Relaxed surfaces of SnCs4F3 (I-43m)

Miller indices refer to the conventional cell with roughly a = 12.7 Å. A slab's termination, or an adsorbate's site, needn't be the most stable one. Unless it was free, the lattice is the bulk crystal's, which may come from another functional.

A (310) slab (48 Cs, 36 F and 12 Sn atoms), relaxed in r2SCAN with the first 36 atoms held:
96
Lattice="12.8035 0 0 -6.4017 20.2441 0 0 0 28.3997" pbc="T T F"
Cs 7.894 13.054 11.966
F 11.461 3.005 12.112
F 5.06 13.19 12.239
Cs 1.492 3.141 12.385
Cs 4.089 6.975 12.737
Sn 5.369 3.396 12.894
F -4.751 16.229 12.927
Cs 2.313 13.609 13.077
Cs -1.435 16.35 13.065
Cs 4.967 16.387 13.137
F 1.342 6.137 13.156
Cs -1.492 5.864 13.292
F 1.651 16.425 13.317
Sn 7.434 5.355 13.547
Cs -4.967 19.109 14.045
Cs 1.435 19.181 14.009
F 4.751 19.361 13.971
F 4.751 9.371 14.234
F -1.651 18.971 14.166
F -1.651 8.981 14.429
Cs 1.435 9.233 14.355
Cs 7.837 9.16 14.391
Sn 7.434 2.743 14.853
Cs 11.311 2.234 15.107
F 8.052 11.917 15.083
F 1.342 1.961 15.244
Cs -1.435 11.955 15.263
Cs 4.967 11.991 15.335
Cs -4.089 14.732 15.323
Sn 5.369 4.702 15.506
F 1.651 12.112 15.473
Cs 4.089 1.123 15.663
Cs 1.492 4.956 16.015
F -1.342 15.151 16.161
F -1.342 5.093 16.288
Cs 1.492 15.288 16.434
Cs 8.451 11.624 8.405
Sn -0.653 11.358 8.539
Cs -2.012 15.138 8.457
Cs 1.864 1.496 8.778
F 4.472 1.7 9.034
Cs 5.302 4.374 9.144
F 8.225 4.459 9.151
Sn 1.344 13.354 9.244
F 7.91 14.308 9.248
Cs 11.127 4.334 9.355
F 1.196 4.073 9.54
Cs 5.013 14.509 9.524
Cs 1.233 6.953 10.048
Cs 7.856 7.115 10.048
F 5.01 7.348 10.099
Cs -4.706 17.253 10.333
F -1.642 17.321 10.308
Cs 1.459 17.107 10.413
F 5.055 17.207 10.446
F -1.669 6.779 10.531
Sn 1.206 10.82 10.705
F 7.823 10.276 10.81
F -4.953 20.112 11.125
Cs -1.402 20.141 11.136
Cs 8.515 2.441 11.177
Cs 4.955 10.261 11.187
Sn -0.888 12.845 11.152
F 1.8 19.79 11.258
Cs 4.864 20.043 11.283
Cs -2.221 9.367 11.573
Cs 4.18 18.975 16.827
Cs -1.538 8.299 17.117
F 8.202 8.552 17.142
Cs 8.515 5.657 17.223
Sn 5.514 15.497 17.248
Cs -1.446 18.08 17.213
F 1.449 8.23 17.274
Cs 5 8.2 17.264
F 1.421 18.066 17.59
Sn -5.196 17.522 17.694
F 11.134 1.319 17.869
F -1.346 11.135 17.954
Cs 7.861 11.234 17.987
F 4.759 11.021 18.092
Cs 1.696 11.089 18.067
F 5.01 0.75 18.301
Cs 7.856 0.983 18.352
Cs 1.233 1.144 18.352
F 1.196 4.025 18.86
Cs -1.389 13.833 18.876
Cs 11.127 3.764 19.045
F 8.225 3.638 19.249
F 1.508 14.033 19.151
Sn 7.745 14.988 19.156
Cs 5.302 3.724 19.255
F 4.472 6.397 19.366
Cs 1.864 6.602 19.621
Cs 4.39 13.203 19.943
Sn 5.749 16.984 19.86
Cs 2.049 16.718 19.994

A (110) slab (32 Cs, 24 F and 8 Sn atoms), relaxed in r2SCAN with the first 37 atoms held:
64
Lattice="11.0881 0 0 -3.696 10.454 0 0 0 34.182" pbc="T T F"
F 6.617 1.14 12.499
Cs 8.188 3.808 12.452
F -1.131 6.619 12.499
Cs 0.861 8.989 12.452
F 6.617 9.358 12.575
Cs 0.861 1.218 12.88
Sn 3.1 4.384 13.449
Cs 5.032 1.45 14.909
F 9.957 2.443 14.909
Cs -0.311 5.227 14.909
Sn 5.484 5.227 14.909
Sn 3.1 6.913 14.909
Cs 8.188 8.064 14.909
F -1.015 10.202 14.909
Cs 4.874 10.407 14.909
Sn 3.1 4.384 16.369
Cs 0.861 1.218 16.939
F 6.617 9.358 17.243
F 6.617 1.14 17.32
F -1.131 6.619 17.32
Cs 8.188 3.808 17.366
Cs 0.861 8.989 17.366
Cs 5.032 7.116 18.181
F 10.073 2.739 19.218
F -0.775 10.41 19.218
Cs 4.874 2.637 19.396
Cs 0.861 5.474 19.396
Cs 8.254 0.247 19.476
Cs -2.518 7.864 19.476
F 6.617 5.183 19.654
F 2.681 7.966 19.654
Cs 1.336 1.889 20.691
Cs 8.254 3.762 21.506
Cs 0.795 9.035 21.506
F 6.261 1.392 21.552
F 2.921 4.131 21.628
F -0.775 6.367 21.552
Cs 8.473 4.002 8.386
Cs 0.948 9.323 8.386
F 6.885 1.65 8.595
F -0.739 7.041 8.595
Cs 1.043 1.476 8.803
F 2.539 3.591 8.985
Cs 4.872 2.738 10.328
F 6.933 5.244 10.286
Cs 0.958 5.507 10.328
F 2.633 8.285 10.286
F 10.111 2.617 10.385
F -0.903 10.405 10.385
Cs 8.268 0.187 10.519
Cs -2.58 7.858 10.519
Cs 4.933 6.977 11.469
Cs 4.64 6.562 21.778
Sn 6.858 9.698 22.662
Cs 4.594 2.815 23.519
Cs 1.123 5.27 23.519
F 6.142 5.186 23.841
F 2.841 7.52 23.841
Sn 1.895 0.114 24.133
Sn -0.524 1.825 24.133
Cs 8.619 6.703 24.143
Cs 3.446 10.361 24.143
Sn 6.943 9.819 25.671
Cs 4.774 6.752 25.794

A (110) slab (32 Cs, 24 F and 8 Sn atoms), relaxed in r2SCAN with the first 40 atoms held:
64
Lattice="11.0881 0 0 -3.696 10.454 0 0 0 34.4061" pbc="T T F"
Sn 1.788 0 12.676
Cs 7.082 0 12.676
Sn -0.596 1.686 12.676
Cs 4.492 2.837 12.676
F 6.377 4.975 12.676
Cs 1.178 5.18 12.676
Cs -2.361 6.677 12.676
F 2.565 7.67 12.676
Sn 6.796 9.611 14.136
Cs 4.557 6.445 14.706
F 2.921 4.131 15.011
F 6.261 1.392 15.087
Cs 8.254 3.762 15.133
F -0.775 6.367 15.087
Cs 0.795 9.035 15.133
Cs 1.336 1.889 15.948
F 6.617 5.183 16.985
F 2.681 7.966 16.985
Cs 8.254 0.247 17.163
Cs 4.874 2.637 17.243
Cs 0.861 5.474 17.243
Cs -2.518 7.864 17.163
F 10.073 2.739 17.421
F -0.775 10.41 17.421
Cs 5.032 7.116 18.458
F 6.617 1.14 19.319
Cs 8.188 3.808 19.273
F -1.131 6.619 19.319
Cs 0.861 8.989 19.273
F 6.617 9.358 19.396
Cs 0.861 1.218 19.7
Sn 3.1 4.384 20.27
Cs 5.032 1.45 21.73
F 9.957 2.443 21.73
Cs -0.311 5.227 21.73
Sn 5.484 5.227 21.73
Sn 3.1 6.913 21.73
Cs 8.188 8.064 21.73
F -1.015 10.202 21.73
Cs 4.874 10.407 21.73
Cs 7.706 0.171 8.459
Cs -2.408 7.323 8.459
F 6.822 5.507 8.657
F 2.918 8.268 8.657
Cs 1.606 2.271 9.534
Cs 4.571 6.465 10.2
F 6.039 1.267 10.369
F -0.818 6.116 10.369
Cs 7.702 3.663 10.466
Cs 0.886 8.482 10.466
F 2.969 4.199 10.741
Sn 6.83 9.659 11.126
Sn 3.134 4.432 23.28
F 6.665 9.426 23.666
Cs 8.278 3.255 23.94
Cs 0.31 8.89 23.94
F 6.574 0.889 24.037
F -1.353 6.494 24.037
Cs 0.875 1.238 24.206
Cs 5.302 7.498 24.872
F 3.126 0.28 25.749
F -0.778 3.041 25.749
Cs 4.984 2.096 25.947
Cs 0.314 5.398 25.947

A (100) slab (48 Cs, 36 F and 12 Sn atoms), relaxed in r2SCAN with the first 36 atoms held:
96
Lattice="12.8035 0 0 0 12.8035 0 0 0 33.8099" pbc="T T F"
Cs 10.49 2.313 12.816
Cs 2.313 10.49 12.816
Cs 4.089 4.089 14.592
Cs 8.715 8.715 14.592
F 4.751 1.342 15.254
F 1.342 4.751 15.254
F 11.461 8.052 15.254
F 8.052 11.461 15.254
Cs 1.435 1.435 15.413
Cs 11.369 11.369 15.413
Cs 7.837 1.492 15.47
Cs 11.311 4.967 15.47
Cs 1.492 7.837 15.47
Cs 4.967 11.311 15.47
F 11.153 1.651 15.563
F 1.651 11.153 15.563
Sn 7.434 5.369 15.873
Sn 5.369 7.434 15.873
Sn 5.369 5.369 17.937
Sn 7.434 7.434 17.937
F 1.651 1.651 18.247
F 11.153 11.153 18.247
Cs 4.967 1.492 18.34
Cs 1.492 4.967 18.34
Cs 11.311 7.837 18.34
Cs 7.837 11.311 18.34
Cs 11.369 1.435 18.397
Cs 1.435 11.369 18.397
F 8.052 1.342 18.555
F 11.461 4.751 18.555
F 1.342 8.052 18.555
F 4.751 11.461 18.555
Cs 8.715 4.089 19.218
Cs 4.089 8.715 19.218
Cs 2.313 2.313 20.993
Cs 10.49 10.49 20.993
Cs 2.371 2.371 8.071
Cs 10.432 10.432 8.071
F 5.056 1.987 9.103
Cs 4.964 4.964 9.113
F 1.987 5.056 9.103
F 10.817 7.747 9.103
Cs 7.839 7.839 9.113
F 7.747 10.817 9.103
Cs 7.878 1.806 9.202
F 8.033 4.77 9.239
Cs 10.997 4.926 9.202
Cs 1.806 7.878 9.202
F 4.77 8.033 9.239
Cs 4.926 10.997 9.202
Sn 11.765 1.038 9.299
Sn 1.038 11.765 9.299
Sn 1.03 1.03 11.388
Sn 11.773 11.773 11.388
F 4.796 4.796 11.896
F 8.007 8.007 11.896
Cs 4.875 1.393 11.953
Cs 1.393 4.875 11.953
Cs 11.41 7.929 11.953
Cs 7.929 11.41 11.953
Cs 7.813 4.99 12.096
Cs 4.99 7.813 12.096
F 7.739 1.723 12.172
F 11.08 5.065 12.172
F 1.723 7.739 12.172
F 5.065 11.08 12.172
F 5.065 1.723 21.638
F 1.723 5.065 21.638
F 11.08 7.739 21.638
F 7.739 11.08 21.638
Cs 4.99 4.99 21.714
Cs 7.813 7.813 21.714
Cs 7.929 1.393 21.857
F 8.007 4.796 21.914
Cs 11.41 4.875 21.857
Cs 1.393 7.929 21.857
F 4.796 8.007 21.914
Cs 4.875 11.41 21.857
Sn 11.773 1.03 22.422
Sn 1.03 11.773 22.422
Sn 1.038 1.038 24.511
Sn 11.765 11.765 24.511
Cs 4.926 1.806 24.608
F 4.77 4.77 24.571
Cs 1.806 4.926 24.608
Cs 10.997 7.878 24.608
F 8.033 8.033 24.571
Cs 7.878 10.997 24.608
F 7.747 1.987 24.707
Cs 7.839 4.964 24.697
F 10.817 5.056 24.707
F 1.987 7.747 24.707
Cs 4.964 7.839 24.697
F 5.056 10.817 24.707
Cs 10.432 2.371 25.739
Cs 2.371 10.432 25.739
